Relaxed crystal structures

Y9In3O2 (P-3m1), relaxed in r2SCAN:
{"group": "P-3m1", "cell": {"a": 6.819, "c": 8.356}, "sites": [["Y", "3e", 0.5, 0, 0], ["Y", "6i", 0.1676, 0.8324, 0.3323], ["In", "1a", 0, 0, 0], ["In", "2d", "1/3", "2/3", 0.6672], ["O", "2d", "1/3", "2/3", 0.1579]]}

EuAuIn2 (Cmcm), relaxed in r2SCAN:
{"group": "Cmcm", "cell": {"a": 4.683, "b": 11.093, "c": 7.542}, "sites": [["Eu", "4c", 0, 0.077, 0.25], ["Au", "4c", 0, 0.7903, 0.25], ["In", "8f", 0, 0.3647, 0.0516]]}

In (I4/mmm), relaxed in r2SCAN:
{"group": "I4/mmm", "cell": {"a": 3.286, "c": 4.872}, "sites": [["In", "2a", 0, 0, 0]]}

NpPt2In7 (I4/mmm), relaxed in r2SCAN:
{"group": "I4/mmm", "cell": {"a": 4.615, "c": 21.723}, "sites": [["Np", "2a", 0, 0, 0], ["Pt", "4e", 0, 0, 0.1743], ["In", "2b", 0, 0, 0.5], ["In", "4d", 0, 0.5, 0.25], ["In", "8g", 0, 0.5, 0.1067]]}

EuIrIn2 (Cmcm), relaxed in r2SCAN:
{"group": "Cmcm", "cell": {"a": 4.319, "b": 10.524, "c": 8.102}, "sites": [["Eu", "4c", 0, 0.0647, 0.25], ["Ir", "4c", 0, 0.782, 0.25], ["In", "8f", 0, 0.3503, 0.0513]]}

Li4EuIn (F-43m), relaxed in r2SCAN:
{"group": "F-43m", "cell": {"a": 8.034}, "sites": [["Li", "16e", 0.6223, 0.6223, 0.6223], ["Eu", "4a", 0, 0, 0], ["In", "4c", 0.25, 0.25, 0.25]]}

Li4EuIn (I4/mmm), relaxed in r2SCAN:
{"group": "I4/mmm", "cell": {"a": 4.55, "c": 15.978}, "sites": [["Eu", "2a", 0, 0, 0], ["In", "2b", 0, 0, 0.5], ["Li", "8g", 0, 0.5, 0.1545]]}

SrAuIn2 (Cmcm), relaxed in r2SCAN:
{"group": "Cmcm", "cell": {"a": 4.695, "b": 11.303, "c": 7.693}, "sites": [["Sr", "4c", 0, 0.0725, 0.25], ["Au", "4c", 0, 0.7876, 0.25], ["In", "8f", 0, 0.3599, 0.0536]]}
